Relaxed surfaces of LiSiCdAgS4 (I-4)

Miller indices refer to the conventional cell with roughly a = 5.5 Å, c = 11.1 Å. A slab's termination, or an adsorbate's site, needn't be the most stable one. Unless it was free, the lattice is the bulk crystal's, which may come from another functional.

A (101) slab (3 Ag, 3 Cd, 3 Li, 12 S and 3 Si atoms), relaxed in r2SCAN+rVV10 with the first 8 atoms held:
24
Lattice="5.6466 0 0 -2.8233 6.0736 0 0 0 28.5602" pbc="T T F"
S 1.263 1.697 12.199
Cd 0 5.829 12.611
S -1.267 3.752 13.283
Si 0 2.136 13.861
S 4.383 0.519 14.443
Ag 2.823 4.517 15.111
S 1.267 2.578 15.519
Li 2.823 0.824 16.361
S 1.126 4.223 7.161
S 1.566 0.241 8.139
Cd 2.562 2.503 8.121
Si 0.014 4.76 8.825
S -1.229 3.167 9.63
Ag 0.087 1.039 9.937
S 1.271 5.259 10.537
Li 2.773 3.528 11.367
S -1.623 5.185 17.311
Cd -0.074 3.203 17.497
S 4.306 1.136 18.301
Si 2.738 5.59 18.952
S 1.495 3.902 19.435
Ag 2.384 1.57 19.709
S 0.786 0.057 20.805
Li -0.118 4.88 20.753

A (112) slab (4 Ag, 4 Cd, 4 Li, 16 S and 4 Si atoms), relaxed in r2SCAN+rVV10 with the first 12 atoms held:
32
Lattice="6.6977 0 0 0 7.9855 0 0 0 26.8899" pbc="T T F"
Li 0 0 11.15
Cd 3.349 1.996 11.15
Si 0 3.993 11.15
Ag 3.349 5.989 11.15
S 6.564 3.99 13.278
S 6.317 0.003 13.611
S 3.383 1.789 13.665
S 3.386 6.196 13.661
Si 4.317 0 14.355
Ag 0.969 1.996 14.355
Li 4.317 3.993 14.355
Cd 0.969 5.989 14.355
S 1.757 1.751 7.023
S 1.751 6.173 7.106
S 4.58 7.979 7.1
Si 2.584 0.017 7.878
Li 2.15 3.908 8.009
Ag 6.248 1.567 8.063
Cd 6.224 6.443 8.082
S 2.299 7.98 10.03
S 5.747 2.236 10.406
S 1.998 3.999 10.434
S 5.751 5.77 10.444
S 4.245 0.01 16.501
S 3.888 4.006 16.689
S 1.106 2.15 16.903
S 1.103 5.782 16.89
Cd 5.396 2.162 17.114
Ag 5.406 5.856 17.071
Li 2.019 7.94 17.496
Si 1.988 3.977 17.795
S 2.052 3.988 19.763
